Relaxed structures: PtS2 on HfSe2

In the stack, the two sheets are strained by up to about 3% to share a cell.

The stack (Hf12Pt13S26Se24), relaxed in r2SCAN+rVV10:
75
Lattice="12.8571 0 0 -6.4285 11.1346 0 0 0 22.9773" pbc="T T F"
Se 8.57 0 6.983
Se -1.072 1.856 6.983
Se 5.357 1.855 6.983
Se 2.144 3.712 6.983
Se 8.571 3.712 6.983
Se -1.071 5.568 6.983
Se 5.357 5.567 6.984
Se -4.285 7.422 6.984
Se 2.143 7.424 6.983
Se -1.071 9.278 6.984
Se 5.357 9.278 6.983
Se -4.285 11.133 6.983
Hf 0 0 8.559
Hf 6.429 0 8.558
Hf 3.215 1.855 8.558
Hf 9.643 1.856 8.558
Hf 0 3.711 8.558
Hf 6.429 3.711 8.557
Hf -3.214 5.568 8.558
Hf 3.214 5.567 8.558
Hf 0 7.423 8.558
Hf 6.428 7.423 8.557
Hf -3.214 9.279 8.558
Hf 3.214 9.279 8.558
Se 10.711 0.003 10.123
Se 1.074 1.853 10.121
Se 7.499 1.858 10.134
Se -2.14 3.716 10.127
Se 4.288 3.709 10.134
Se 1.075 5.568 10.133
Se 7.5 5.568 10.137
Se -2.142 7.422 10.136
Se 4.283 7.423 10.134
Se 1.07 9.28 10.136
Se 7.496 9.275 10.128
Se -2.143 11.131 10.133
S 7.727 0.449 13.506
S 4.267 1.316 13.506
S 0.804 2.172 13.518
S 10.198 3.021 13.512
S 6.736 3.881 13.503
S 3.274 4.741 13.505
S -0.189 5.596 13.507
S -3.647 6.452 13.504
S 5.754 7.308 13.505
S 2.289 8.163 13.504
S -1.172 9.021 13.502
S -4.63 9.881 13.511
S 4.765 10.728 13.516
Pt 0.311 0.17 14.733
Pt 9.705 1.025 14.732
Pt 6.244 1.883 14.729
Pt 2.784 2.74 14.732
Pt -0.679 3.597 14.732
Pt 8.715 4.453 14.73
Pt 5.256 5.309 14.729
Pt 1.794 6.166 14.731
Pt -1.669 7.023 14.729
Pt 7.727 7.879 14.731
Pt 4.265 8.733 14.731
Pt 0.804 9.591 14.73
Pt -2.656 10.449 14.73
S 2.289 0.741 15.956
S 11.682 1.598 15.956
S 8.223 2.454 15.955
S 4.763 3.31 15.956
S 1.299 4.168 15.956
S -2.164 5.024 15.955
S 7.233 5.881 15.954
S 3.77 6.735 15.957
S 0.307 7.592 15.956
S -3.15 8.452 15.956
S 6.244 9.307 15.957
S 2.783 10.16 15.956
S -0.678 11.019 15.955
